Relaxed point defects in ZrGeRu2 (Fm-3m)

Each is one defect in a periodic cell, named by the atoms that it adds and removes. Nearby atoms may have rearranged, and its site needn't be the most stable one. Unless it was free, the lattice is the bulk crystal's, which may come from another functional.

One interstitial Ru atom (Ge13Ru27Zr13, charge +2), loosely relaxed in r2SCAN:
53
Lattice="9.3667 -3.1222 0 0 -9.3667 -3.1222 -3.1222 0 -9.3667" pbc="T T T"
Zr 6.201 -12.453 -12.472
Ru 4.694 -10.9 -10.921
Ru -1.585 -7.822 -10.926
Ru 1.591 -7.799 -10.918
Ru 4.705 -7.776 -10.941
Zr 0.034 -9.378 -9.385
Ge 3.145 -9.354 -9.356
Zr 6.241 -9.368 -9.39
Ge 0.004 -6.243 -9.425
Zr 3.123 -6.219 -9.39
Ge 6.244 -6.234 -9.404
Ge 3.119 -3.136 -9.415
Zr 0.007 -3.125 -9.295
Ru -1.586 -7.865 -7.873
Ru 1.559 -7.807 -7.853
Ru -1.578 -4.724 -7.884
Ru 4.652 -10.928 -7.802
Ru 4.691 -7.788 -7.84
Ru 1.521 -4.724 -7.82
Ru 4.707 -4.703 -7.834
Ru -1.537 -1.531 -7.822
Ru 1.581 -1.532 -7.822
Zr -0.164 -6.406 -6.406
Zr 3.135 -3.081 -6.407
Ge -0.006 -9.412 -6.273
Ge 6.206 -9.375 -6.255
Zr 6.343 -6.305 -6.335
Ge 3.152 -6.237 -6.281
Ge 6.278 -3.161 -6.259
Ge -0.014 -3.074 -6.267
Zr 3.125 -9.219 -6.246
Ru 1.104 -4.933 -4.939
Ru 4.995 -4.8 -4.783
Ru 7.756 -10.95 -4.695
Ru 1.482 -7.796 -4.714
Ru 4.725 -7.797 -4.704
Ru 7.769 -7.816 -4.707
Ru 7.907 -4.711 -4.707
Ru 1.64 -1.517 -4.667
Ru 4.766 -10.82 -4.577
Ru 2.931 -4.149 -4.133
Ge 3.119 -9.355 -3.105
Zr 6.291 -9.313 -3.098
Zr 3.131 -6.415 -3.088
Ge -0.045 -6.259 -3.104
Ge 6.32 -6.235 -3.141
Zr 0.043 -3.129 -3.137
Zr 6.259 -3.141 -3.149
Ge 3.166 -2.552 -2.672
Ru 1.61 -4.662 -1.551
Ru 4.648 -4.664 -1.599
Ru 7.827 -4.681 -1.582
Ru 1.487 -1.461 -1.484

One interstitial Ru atom (Ge13Ru27Zr13, charge +4), loosely relaxed in r2SCAN:
53
Lattice="9.3667 -3.1222 0 0 -9.3667 -3.1222 -3.1222 0 -9.3667" pbc="T T T"
Ru 4.693 -10.899 -10.922
Ru -1.586 -7.831 -10.92
Ru 1.59 -7.805 -10.92
Ru 4.707 -7.76 -10.938
Zr 0.035 -9.388 -9.38
Ge 3.145 -9.353 -9.358
Zr 6.24 -9.367 -9.381
Ge 0.01 -6.246 -9.434
Zr 3.121 -6.22 -9.39
Ge 6.245 -6.229 -9.392
Ge 3.117 -3.132 -9.412
Zr 0.013 -3.125 -9.302
Ru -1.587 -7.882 -7.882
Ru 1.566 -7.823 -7.861
Ru -1.58 -4.726 -7.878
Ru 4.658 -10.934 -7.8
Ru 4.698 -7.791 -7.84
Ru 1.522 -4.73 -7.821
Ru 4.696 -4.696 -7.835
Ru -1.536 -1.545 -7.824
Ru 1.582 -1.526 -7.83
Zr -0.158 -6.429 -6.447
Zr 3.123 -3.075 -6.413
Ge -0.002 -9.408 -6.27
Ge 6.209 -9.365 -6.257
Zr 6.332 -6.3 -6.319
Ge 3.157 -6.239 -6.297
Ge 6.259 -3.15 -6.279
Ge -0.006 -3.053 -6.297
Zr 3.132 -9.219 -6.242
Ru 1.059 -4.964 -4.918
Ru 4.962 -4.775 -4.78
Ru 7.767 -10.937 -4.694
Ru 1.494 -7.782 -4.715
Ru 4.73 -7.784 -4.697
Ru 7.825 -7.815 -4.715
Ru 7.886 -4.72 -4.703
Ru 1.653 -1.532 -4.655
Ru 4.78 -10.815 -4.585
Ru 2.876 -4.154 -4.136
Zr 9.327 -12.456 -3.115
Ge 3.121 -9.359 -3.103
Zr 6.3 -9.299 -3.108
Zr 3.128 -6.418 -3.075
Ge 6.31 -6.239 -3.137
Zr 0.042 -3.107 -3.117
Zr 6.267 -3.133 -3.145
Ge -0.036 -6.296 -3.049
Ge 3.18 -2.555 -2.673
Ru 4.652 -4.659 -1.61
Ru 7.823 -4.675 -1.585
Ru 1.607 -4.654 -1.546
Ru 1.489 -1.458 -1.481

One interstitial Ru atom (Ge13Ru27Zr13, charge -2), loosely relaxed in r2SCAN:
53
Lattice="9.3667 -3.1222 0 0 -9.3667 -3.1222 -3.1222 0 -9.3667" pbc="T T T"
Zr 6.172 -12.454 -12.467
Ru 4.686 -10.907 -10.909
Ru -1.583 -7.808 -10.949
Ru 1.574 -7.8 -10.943
Ru 4.684 -7.782 -10.937
Zr 0.034 -9.369 -9.398
Ge 3.132 -9.359 -9.351
Zr 6.237 -9.375 -9.397
Ge -0.001 -6.248 -9.432
Zr 3.101 -6.237 -9.389
Ge 6.209 -6.24 -9.426
Ge 3.124 -3.154 -9.414
Zr -0.003 -3.109 -9.278
Ru -1.597 -7.874 -7.881
Ru 4.694 -7.798 -7.858
Ru -1.555 -4.751 -7.905
Ru 4.691 -4.718 -7.857
Ru 4.654 -10.884 -7.801
Ru 1.551 -7.804 -7.846
Ru 1.54 -4.717 -7.833
Ru -1.539 -1.516 -7.83
Ru 1.574 -1.536 -7.817
Zr -0.103 -6.362 -6.358
Zr 6.346 -6.334 -6.378
Zr 3.129 -3.116 -6.355
Ge -0.039 -9.41 -6.279
Ge 6.229 -9.395 -6.262
Ge 6.286 -3.152 -6.262
Zr 3.118 -9.216 -6.232
Ge 3.124 -6.189 -6.213
Ge -0.004 -3.125 -6.247
Ru 5.072 -4.869 -4.853
Ru 1.184 -4.868 -4.843
Ru 7.802 -10.974 -4.71
Ru 7.728 -7.853 -4.737
Ru 1.497 -7.818 -4.687
Ru 4.713 -7.827 -4.702
Ru 7.923 -4.718 -4.741
Ru 1.622 -1.504 -4.664
Ru 4.894 -10.851 -4.59
Ru 3.114 -3.983 -4.026
Ge 3.117 -9.373 -3.168
Ge 6.317 -6.251 -3.168
Zr 0.009 -3.154 -3.166
Zr 6.239 -3.155 -3.178
Zr 6.297 -9.325 -3.093
Ge -0.043 -6.25 -3.146
Zr 3.131 -6.345 -3.143
Ge 3.119 -2.468 -2.523
Ru 1.585 -4.665 -1.554
Ru 4.647 -4.671 -1.574
Ru 7.746 -4.695 -1.598
Ru 1.338 -1.473 -1.487

One interstitial Ru atom (Ge13Ru27Zr13, charge -4), loosely relaxed in r2SCAN:
53
Lattice="9.3667 -3.1222 0 0 -9.3667 -3.1222 -3.1222 0 -9.3667" pbc="T T T"
Ru 4.774 -10.851 -10.959
Ru -1.561 -7.792 -10.941
Ru 1.577 -7.763 -10.941
Ru 4.703 -7.777 -10.949
Ge 3.126 -3.174 -9.491
Zr -0.005 -9.328 -9.365
Ge 3.131 -9.279 -9.367
Zr 6.243 -9.349 -9.374
Ge 0.011 -6.246 -9.428
Zr 3.127 -6.223 -9.374
Ge 6.229 -6.227 -9.408
Zr 6.2 -3.12 -9.348
Zr -0.006 -3.125 -9.235
Ru -1.64 -7.856 -7.861
Ru -1.535 -4.753 -7.878
Ru 1.439 -1.42 -7.855
Ru 4.643 -10.754 -7.811
Ru 1.568 -7.766 -7.839
Ru 4.689 -7.753 -7.832
Ru 1.526 -4.73 -7.812
Ru 4.685 -4.701 -7.819
Ru -1.57 -1.51 -7.805
Zr 3.068 -2.921 -6.567
Zr 6.367 -6.344 -6.353
Ge -0.019 -9.412 -6.262
Zr -0.114 -6.374 -6.345
Ge 6.192 -9.397 -6.236
Zr 3.11 -9.271 -6.227
Ge 3.136 -6.192 -6.19
Ge 6.206 -3.173 -6.203
Ge 0.058 -3.149 -6.17
Ru 1.167 -5.035 -4.753
Ru 7.736 -10.987 -4.699
Ru 1.488 -7.882 -4.664
Ru 4.691 -7.886 -4.678
Ru 7.718 -7.881 -4.693
Ru 5.129 -5.058 -4.699
Ru 7.947 -4.726 -4.713
Ru 1.639 -1.382 -4.69
Ru 4.725 -10.886 -4.602
Ru 3.169 -3.805 -4.504
Zr 3.115 -6.235 -3.181
Zr 0.106 -3.157 -3.225
Zr 6.179 -3.153 -3.232
Zr 6.26 -9.359 -3.099
Ge 3.085 -9.289 -3.128
Ge -0.036 -6.286 -3.101
Ge 6.36 -6.306 -3.082
Ge 3.114 -2.838 -2.572
Ru 7.825 -4.699 -1.601
Ru 1.562 -4.681 -1.533
Ru 4.688 -4.686 -1.549
Ru 1.493 -1.517 -1.491

One interstitial Ru atom (Ge13Ru27Zr13, charge +3, atomic moments summing to 1 μB), loosely relaxed in r2SCAN:
53
Lattice="9.3667 -3.1222 0 0 -9.3667 -3.1222 -3.1222 0 -9.3667" pbc="T T T"
Zr 6.204 -12.455 -12.477
Ru 4.694 -10.9 -10.921
Ru -1.584 -7.825 -10.925
Ru 1.59 -7.801 -10.919
Ru 4.707 -7.768 -10.938
Zr 0.035 -9.384 -9.383
Ge 3.144 -9.354 -9.357
Zr 6.238 -9.368 -9.385
Ge 0.006 -6.244 -9.433
Zr 3.122 -6.221 -9.391
Ge 6.245 -6.232 -9.397
Ge 3.12 -3.133 -9.414
Zr 0.01 -3.125 -9.296
Ru -1.588 -7.872 -7.879
Ru 1.564 -7.817 -7.859
Ru -1.579 -4.725 -7.881
Ru 4.654 -10.936 -7.802
Ru 4.694 -7.791 -7.838
Ru 1.52 -4.73 -7.823
Ru 4.702 -4.701 -7.837
Ru -1.537 -1.539 -7.822
Ru 1.581 -1.529 -7.827
Zr -0.161 -6.417 -6.43
Zr 3.126 -3.078 -6.417
Ge -0.002 -9.411 -6.271
Ge 6.207 -9.369 -6.254
Zr 6.336 -6.301 -6.326
Ge 3.155 -6.239 -6.289
Ge 6.268 -3.154 -6.273
Ge -0.012 -3.066 -6.284
Zr 3.128 -9.222 -6.243
Ru 1.081 -4.961 -4.924
Ru 4.975 -4.781 -4.784
Ru 7.765 -10.943 -4.692
Ru 1.49 -7.79 -4.713
Ru 4.728 -7.789 -4.7
Ru 7.796 -7.813 -4.711
Ru 7.898 -4.715 -4.705
Ru 1.646 -1.526 -4.659
Ru 4.775 -10.815 -4.579
Ru 2.896 -4.141 -4.14
Ge 3.121 -9.355 -3.103
Zr 6.297 -9.305 -3.102
Zr 3.131 -6.413 -3.082
Ge -0.042 -6.28 -3.071
Ge 6.314 -6.236 -3.141
Zr 0.043 -3.118 -3.126
Zr 6.265 -3.136 -3.147
Ge 3.179 -2.557 -2.664
Ru 4.65 -4.659 -1.607
Ru 7.825 -4.678 -1.584
Ru 1.606 -4.658 -1.548
Ru 1.49 -1.46 -1.482

One interstitial Ru atom (Ge13Ru27Zr13, charge +1, atomic moments summing to 1 μB), loosely relaxed in r2SCAN:
53
Lattice="9.3667 -3.1222 0 0 -9.3667 -3.1222 -3.1222 0 -9.3667" pbc="T T T"
Zr 6.188 -12.456 -12.47
Ru 4.689 -10.901 -10.922
Ru -1.588 -7.822 -10.934
Ru 1.586 -7.799 -10.919
Ru 4.691 -7.779 -10.938
Zr 0.032 -9.374 -9.383
Ge 3.138 -9.359 -9.354
Zr 6.237 -9.371 -9.394
Ge 0 -6.248 -9.42
Zr 3.116 -6.217 -9.387
Ge 6.238 -6.237 -9.414
Ge 3.113 -3.139 -9.413
Zr 0.001 -3.128 -9.299
Ru -1.594 -7.864 -7.873
Ru -1.566 -4.739 -7.899
Ru 4.653 -10.913 -7.804
Ru 1.558 -7.8 -7.849
Ru 4.684 -7.792 -7.849
Ru 1.519 -4.718 -7.821
Ru 4.703 -4.707 -7.835
Ru -1.535 -1.53 -7.825
Ru 1.572 -1.539 -7.821
Zr -0.136 -6.372 -6.366
Zr 6.35 -6.329 -6.367
Zr 3.128 -3.093 -6.393
Ge -0.017 -9.402 -6.275
Ge 6.211 -9.384 -6.259
Ge 3.131 -6.222 -6.256
Ge -0.017 -3.096 -6.254
Ge 6.293 -3.15 -6.26
Zr 3.118 -9.213 -6.25
Ru 1.156 -4.866 -4.881
Ru 5.07 -4.838 -4.821
Ru 7.748 -10.954 -4.696
Ru 1.476 -7.802 -4.705
Ru 4.715 -7.803 -4.709
Ru 7.739 -7.832 -4.715
Ru 7.918 -4.708 -4.71
Ru 1.627 -1.526 -4.672
Ru 4.758 -10.825 -4.58
Ru 3.079 -4.135 -4.106
Zr 6.252 -3.142 -3.154
Ge 3.115 -9.351 -3.107
Zr 6.28 -9.32 -3.095
Zr 3.122 -6.405 -3.098
Ge -0.054 -6.247 -3.131
Ge 6.329 -6.246 -3.143
Zr 0.023 -3.137 -3.147
Ge 3.131 -2.532 -2.666
Ru 1.6 -4.669 -1.567
Ru 4.651 -4.667 -1.589
Ru 7.812 -4.68 -1.579
Ru 1.473 -1.454 -1.481

One interstitial Ru atom (Ge13Ru27Zr13, charge -1, atomic moments summing to 1 μB), loosely relaxed in r2SCAN:
53
Lattice="9.3667 -3.1222 0 0 -9.3667 -3.1222 -3.1222 0 -9.3667" pbc="T T T"
Zr 6.18 -12.452 -12.467
Ru 4.687 -10.902 -10.918
Ru -1.583 -7.809 -10.941
Ru 1.576 -7.795 -10.931
Ru 4.684 -7.781 -10.938
Zr 0.035 -9.369 -9.388
Ge 3.135 -9.359 -9.352
Zr 6.233 -9.374 -9.394
Ge 0 -6.246 -9.425
Zr 3.111 -6.223 -9.388
Ge 6.226 -6.238 -9.42
Ge 3.116 -3.15 -9.412
Zr -0.004 -3.126 -9.284
Ru -1.601 -7.872 -7.878
Ru 1.559 -7.798 -7.851
Ru 4.687 -7.793 -7.853
Ru -1.56 -4.755 -7.908
Ru 4.698 -4.708 -7.854
Ru 4.657 -10.896 -7.8
Ru 1.527 -4.714 -7.832
Ru -1.533 -1.518 -7.826
Ru 1.574 -1.541 -7.819
Zr -0.12 -6.364 -6.358
Zr 6.352 -6.335 -6.378
Zr 3.129 -3.11 -6.372
Ge -0.026 -9.402 -6.275
Ge 6.214 -9.391 -6.258
Ge 6.295 -3.151 -6.26
Zr 3.116 -9.213 -6.246
Ge 3.127 -6.193 -6.225
Ge -0.01 -3.125 -6.248
Ru 1.161 -4.876 -4.856
Ru 5.103 -4.868 -4.851
Ru 7.758 -10.966 -4.7
Ru 7.717 -7.852 -4.722
Ru 1.48 -7.815 -4.694
Ru 4.703 -7.819 -4.704
Ru 7.938 -4.716 -4.723
Ru 1.625 -1.511 -4.668
Ru 4.792 -10.838 -4.575
Ru 3.118 -4.055 -4.088
Ge 6.326 -6.248 -3.158
Zr 0.022 -3.15 -3.159
Zr 6.244 -3.154 -3.169
Ge 3.114 -9.337 -3.12
Zr 6.281 -9.324 -3.093
Zr 3.123 -6.354 -3.128
Ge -0.051 -6.244 -3.141
Ge 3.115 -2.52 -2.607
Ru 1.587 -4.669 -1.556
Ru 4.653 -4.672 -1.576
Ru 7.793 -4.686 -1.589
Ru 1.433 -1.455 -1.475

One interstitial Ru atom (Ge13Ru27Zr13, charge -3, atomic moments summing to 1 μB), loosely relaxed in r2SCAN:
53
Lattice="9.3667 -3.1222 0 0 -9.3667 -3.1222 -3.1222 0 -9.3667" pbc="T T T"
Ru 4.679 -10.908 -10.903
Ru -1.59 -7.812 -10.947
Ru 1.576 -7.8 -10.948
Ru 4.684 -7.784 -10.939
Zr 0.032 -9.368 -9.402
Ge 3.129 -9.361 -9.351
Zr 6.238 -9.375 -9.399
Ge -0.001 -6.243 -9.439
Zr 3.099 -6.24 -9.388
Ge 6.203 -6.24 -9.428
Ge 3.129 -3.153 -9.411
Zr -0.003 -3.104 -9.281
Zr 6.166 -3.092 -9.34
Ru -1.596 -7.876 -7.884
Ru 4.698 -7.795 -7.858
Ru -1.551 -4.754 -7.904
Ru 4.684 -4.719 -7.858
Ru 4.665 -10.868 -7.799
Ru 1.542 -7.806 -7.849
Ru 1.546 -4.709 -7.844
Ru -1.541 -1.515 -7.829
Ru 1.57 -1.533 -7.811
Zr -0.096 -6.364 -6.363
Zr 6.35 -6.338 -6.382
Ge -0.046 -9.412 -6.275
Ge 6.239 -9.398 -6.261
Ge 6.277 -3.156 -6.261
Zr 3.12 -3.125 -6.33
Zr 3.122 -9.199 -6.24
Ge 3.121 -6.174 -6.196
Ge 0.006 -3.129 -6.246
Ru 1.181 -4.885 -4.858
Ru 5.074 -4.879 -4.867
Ru 7.819 -10.978 -4.714
Ru 7.732 -7.857 -4.733
Ru 1.502 -7.837 -4.678
Ru 4.719 -7.836 -4.699
Ru 7.921 -4.724 -4.747
Ru 1.612 -1.497 -4.659
Ru 4.938 -10.857 -4.6
Ru 3.125 -3.953 -3.982
Ge 3.119 -9.39 -3.189
Ge 6.308 -6.252 -3.169
Zr 0.01 -3.164 -3.178
Zr 6.235 -3.161 -3.191
Zr 6.299 -9.328 -3.091
Ge -0.034 -6.257 -3.15
Zr 3.122 -6.329 -3.15
Ge 3.121 -2.416 -2.505
Ru 4.657 -4.669 -1.561
Ru 7.734 -4.702 -1.609
Ru 1.573 -4.657 -1.544
Ru 1.299 -1.484 -1.492

One interstitial Zr atom (Ge13Ru26Zr14, charge +2, atomic moments summing to 1.8 μB), loosely relaxed in r2SCAN:
53
Lattice="9.3667 -3.1222 0 0 -9.3667 -3.1222 -3.1222 0 -9.3667" pbc="T T T"
Zr 6.169 -12.45 -12.463
Ru 4.691 -10.882 -10.921
Ru -1.596 -7.84 -10.918
Ru 1.59 -7.817 -10.903
Ru 4.712 -7.763 -10.93
Zr 0.02 -9.379 -9.361
Zr 6.234 -9.362 -9.382
Ge 0.003 -6.243 -9.414
Zr 3.119 -6.224 -9.385
Ge 6.232 -6.229 -9.407
Ge 3.111 -3.15 -9.432
Ge 3.136 -9.351 -9.339
Zr 0.001 -3.131 -9.311
Ru -1.624 -7.865 -7.865
Ru -1.553 -4.733 -7.895
Ru 1.513 -4.713 -7.853
Ru 4.66 -10.925 -7.804
Ru 1.55 -7.799 -7.849
Ru 4.689 -7.785 -7.844
Ru 4.698 -4.709 -7.847
Ru -1.538 -1.541 -7.822
Ru 1.567 -1.522 -7.829
Zr 3.112 -3.053 -6.469
Zr -0.148 -6.385 -6.379
Zr 6.362 -6.343 -6.368
Ge -0.031 -9.388 -6.26
Ge 6.216 -9.375 -6.254
Zr 3.119 -9.179 -6.251
Ge 3.128 -6.202 -6.27
Ge -0.004 -3.069 -6.271
Ge 6.274 -3.128 -6.288
Ru 1.145 -4.928 -4.95
Ru 5.089 -4.878 -4.883
Ru 7.751 -10.95 -4.694
Ru 1.476 -7.816 -4.694
Ru 4.728 -7.808 -4.704
Ru 7.758 -7.804 -4.688
Ru 7.916 -4.697 -4.679
Ru 1.634 -1.531 -4.649
Ru 4.8 -10.796 -4.55
Zr 3.078 -4.15 -4.099
Zr 6.23 -3.14 -3.153
Ge 3.108 -9.371 -3.098
Zr 6.303 -9.296 -3.088
Zr 3.121 -6.493 -3.056
Ge -0.031 -6.257 -3.111
Ge 6.321 -6.258 -3.117
Zr 0.04 -3.135 -3.149
Ge 3.135 -2.409 -2.606
Ru 1.583 -4.681 -1.566
Ru 4.67 -4.689 -1.604
Ru 7.799 -4.676 -1.58
Ru 1.431 -1.436 -1.45

One interstitial Zr atom (Ge13Ru26Zr14, charge +4), loosely relaxed in r2SCAN:
53
Lattice="9.3667 -3.1222 0 0 -9.3667 -3.1222 -3.1222 0 -9.3667" pbc="T T T"
Zr 6.154 -12.423 -12.449
Ru 4.695 -10.844 -10.944
Ru -1.563 -7.798 -10.949
Ru 1.562 -7.791 -10.932
Ru 4.719 -7.759 -10.94
Ge 3.112 -3.156 -9.485
Zr 0.006 -9.37 -9.363
Zr 6.251 -9.36 -9.399
Ge 3.132 -9.341 -9.357
Ge 0.007 -6.257 -9.425
Zr 3.113 -6.245 -9.395
Ge 6.21 -6.243 -9.39
Zr -0.003 -3.147 -9.135
Ru 4.687 -10.961 -7.882
Ru -1.604 -7.852 -7.863
Ru -1.561 -4.764 -7.864
Ru 4.695 -4.741 -7.854
Ru 1.568 -7.841 -7.841
Ru 4.679 -7.833 -7.841
Ru 1.534 -4.759 -7.829
Ru -1.568 -1.515 -7.798
Ru 1.567 -1.491 -7.837
Zr 3.129 -3.052 -6.598
Zr -0.107 -6.376 -6.35
Zr 6.344 -6.364 -6.366
Ge -0.044 -9.382 -6.263
Ge 6.222 -9.395 -6.264
Zr 3.122 -9.327 -6.271
Ge 3.132 -6.293 -6.285
Ge 6.28 -3.107 -6.294
Ge -0.021 -3.072 -6.212
Ru 1.259 -4.894 -4.923
Ru 5.038 -4.894 -4.896
Ru 7.753 -10.939 -4.701
Ru 1.516 -7.828 -4.715
Ru 4.704 -7.828 -4.726
Ru 7.8 -7.804 -4.698
Ru 7.869 -4.696 -4.685
Ru 1.6 -1.588 -4.707
Ru 4.803 -10.805 -4.556
Zr 3.158 -3.837 -4.17
Zr 6.236 -3.129 -3.159
Ge 3.107 -9.333 -3.097
Zr 6.301 -9.28 -3.108
Zr 3.122 -6.409 -3.138
Ge 6.307 -6.266 -3.112
Ge -0.007 -6.242 -3.135
Zr 0.028 -3.123 -3.137
Ge 3.051 -2.607 -2.251
Ru 4.638 -4.655 -1.612
Ru 7.784 -4.672 -1.584
Ru 1.606 -4.644 -1.562
Ru 1.373 -1.405 -1.405

One interstitial Zr atom (Ge13Ru26Zr14, charge -2), loosely relaxed in r2SCAN:
53
Lattice="9.3667 -3.1222 0 0 -9.3667 -3.1222 -3.1222 0 -9.3667" pbc="T T T"
Zr 6.146 -12.436 -12.443
Ru 4.681 -7.755 -10.955
Ru 4.679 -10.843 -10.938
Ru -1.61 -7.815 -10.91
Ru 1.593 -7.812 -10.899
Ge 6.196 -6.221 -9.45
Zr 0.009 -9.358 -9.361
Zr 6.215 -9.357 -9.396
Ge 0.015 -6.251 -9.398
Zr 3.087 -6.206 -9.372
Ge 3.086 -3.162 -9.429
Ge 3.125 -9.326 -9.343
Zr -0.02 -3.11 -9.267
Ru -1.619 -7.845 -7.857
Ru 4.659 -7.764 -7.867
Ru -1.511 -4.808 -7.939
Ru 4.685 -4.701 -7.892
Ru 4.624 -10.817 -7.791
Ru 1.532 -7.792 -7.822
Ru 1.51 -4.708 -7.788
Ru -1.53 -1.503 -7.815
Ru 1.551 -1.502 -7.819
Zr 6.44 -6.435 -6.503
Zr 3.113 -3.029 -6.449
Ge -0.049 -9.38 -6.262
Ge 6.184 -9.414 -6.26
Zr -0.102 -6.34 -6.302
Zr 3.092 -9.207 -6.241
Ge 3.129 -6.178 -6.215
Ge 0.037 -3.101 -6.209
Ge 6.216 -3.115 -6.218
Ru 5.309 -5.102 -5.027
Ru 1.274 -4.847 -4.824
Ru 7.723 -10.959 -4.702
Ru 4.695 -7.877 -4.725
Ru 1.449 -7.814 -4.667
Ru 7.746 -7.83 -4.71
Ru 7.968 -4.694 -4.694
Ru 1.626 -1.54 -4.678
Ru 4.727 -10.857 -4.583
Zr 3.485 -4.161 -4.18
Zr 0.031 -3.138 -3.162
Zr 6.199 -3.149 -3.168
Ge 3.11 -9.347 -3.112
Zr 6.265 -9.317 -3.119
Zr 3.11 -6.44 -3.051
Ge -0.033 -6.212 -3.136
Ge 6.275 -6.228 -3.082
Ge 2.987 -2.538 -2.628
Ru 1.587 -4.668 -1.578
Ru 7.786 -4.679 -1.591
Ru 4.604 -4.636 -1.491
Ru 1.409 -1.41 -1.435

One interstitial Zr atom (Ge13Ru26Zr14, charge -4), loosely relaxed in r2SCAN:
53
Lattice="9.3667 -3.1222 0 0 -9.3667 -3.1222 -3.1222 0 -9.3667" pbc="T T T"
Ru 4.733 -10.952 -10.972
Ru -1.614 -7.852 -10.951
Ru 1.592 -7.79 -10.921
Ru 4.728 -7.772 -10.8
Ge -0.021 -6.228 -9.457
Zr 0.003 -9.351 -9.406
Zr 6.2 -9.416 -9.357
Zr 3.081 -6.225 -9.401
Ge 6.295 -6.242 -9.372
Ge 3.089 -3.108 -9.421
Ge 3.105 -9.387 -9.324
Zr 0.015 -3.103 -9.313
Ru 4.569 -11.043 -7.886
Ru -1.66 -7.892 -7.905
Ru 1.541 -7.795 -7.875
Ru 1.523 -4.714 -7.949
Ru 4.706 -4.715 -7.886
Ru 4.68 -7.776 -7.812
Ru -1.613 -4.713 -7.847
Ru -1.543 -1.551 -7.821
Ru 1.561 -1.519 -7.737
Zr -0.222 -6.449 -6.451
Zr 3.131 -3.139 -6.421
Ge 0.035 -9.427 -6.274
Zr 3.155 -9.307 -6.254
Ge 3.208 -6.218 -6.273
Zr 6.278 -6.246 -6.295
Ge 6.214 -3.171 -6.292
Ge 6.174 -9.385 -6.234
Ge 0.116 -3.11 -6.19
Ru 1.269 -5.179 -5.193
Ru 7.801 -7.822 -4.803
Ru 7.858 -10.989 -4.689
Ru 1.557 -7.943 -4.739
Ru 4.715 -7.715 -4.727
Ru 4.804 -4.694 -4.744
Ru 7.838 -4.675 -4.736
Ru 1.533 -1.437 -4.699
Ru 5.059 -10.485 -4.245
Zr 2.408 -3.798 -3.8
Ge 0.128 -6.192 -3.167
Ge 6.195 -6.183 -3.191
Ge 3.111 -9.391 -3.132
Zr 3.114 -6.399 -3.149
Zr -0.161 -3.15 -3.138
Zr 6.282 -3.121 -3.125
Zr 6.478 -9.172 -2.99
Ge 3.829 -2.42 -2.45
Ru 4.558 -4.734 -1.707
Ru 1.513 -1.689 -1.677
Ru 7.77 -4.698 -1.575
Ru 1.513 -4.729 -1.434
Zr 0.018 -0.036 -0.056

One interstitial Zr atom (Ge13Ru26Zr14, charge +3, atomic moments summing to 0.9 μB), loosely relaxed in r2SCAN:
53
Lattice="9.3667 -3.1222 0 0 -9.3667 -3.1222 -3.1222 0 -9.3667" pbc="T T T"
Zr 6.17 -12.449 -12.464
Ru 4.682 -10.886 -10.913
Ru -1.587 -7.844 -10.918
Ru 1.575 -7.825 -10.897
Ru 4.716 -7.764 -10.928
Zr 0.014 -9.391 -9.359
Zr 6.232 -9.366 -9.383
Ge 0.001 -6.246 -9.415
Zr 3.12 -6.227 -9.391
Ge 6.234 -6.23 -9.409
Ge 3.116 -3.149 -9.428
Ge 3.132 -9.359 -9.339
Zr 0.003 -3.129 -9.328
Ru -1.629 -7.87 -7.863
Ru 1.543 -7.804 -7.855
Ru -1.553 -4.728 -7.903
Ru 1.519 -4.709 -7.854
Ru 4.65 -10.921 -7.797
Ru 4.69 -7.787 -7.847
Ru 4.695 -4.709 -7.844
Ru -1.539 -1.546 -7.823
Ru 1.582 -1.532 -7.831
Zr 3.107 -3.061 -6.456
Zr -0.148 -6.379 -6.381
Zr 6.364 -6.347 -6.37
Ge -0.041 -9.386 -6.254
Ge 6.222 -9.375 -6.259
Zr 3.115 -9.163 -6.251
Ge 3.128 -6.21 -6.298
Ge -0.009 -3.067 -6.289
Ge 6.266 -3.125 -6.294
Ru 1.17 -4.919 -4.959
Ru 5.066 -4.893 -4.89
Ru 7.756 -10.95 -4.694
Ru 1.479 -7.804 -4.696
Ru 4.731 -7.806 -4.701
Ru 7.779 -7.803 -4.693
Ru 7.891 -4.701 -4.68
Ru 1.617 -1.531 -4.645
Ru 4.82 -10.782 -4.545
Zr 3.088 -4.14 -4.053
Ge 3.107 -9.38 -3.092
Zr 6.311 -9.289 -3.084
Zr 3.123 -6.505 -3.053
Ge -0.025 -6.261 -3.105
Ge 6.32 -6.268 -3.107
Zr 0.04 -3.13 -3.145
Zr 6.222 -3.138 -3.148
Ge 3.154 -2.35 -2.618
Ru 1.576 -4.692 -1.567
Ru 4.673 -4.697 -1.604
Ru 7.799 -4.676 -1.581
Ru 1.426 -1.433 -1.452
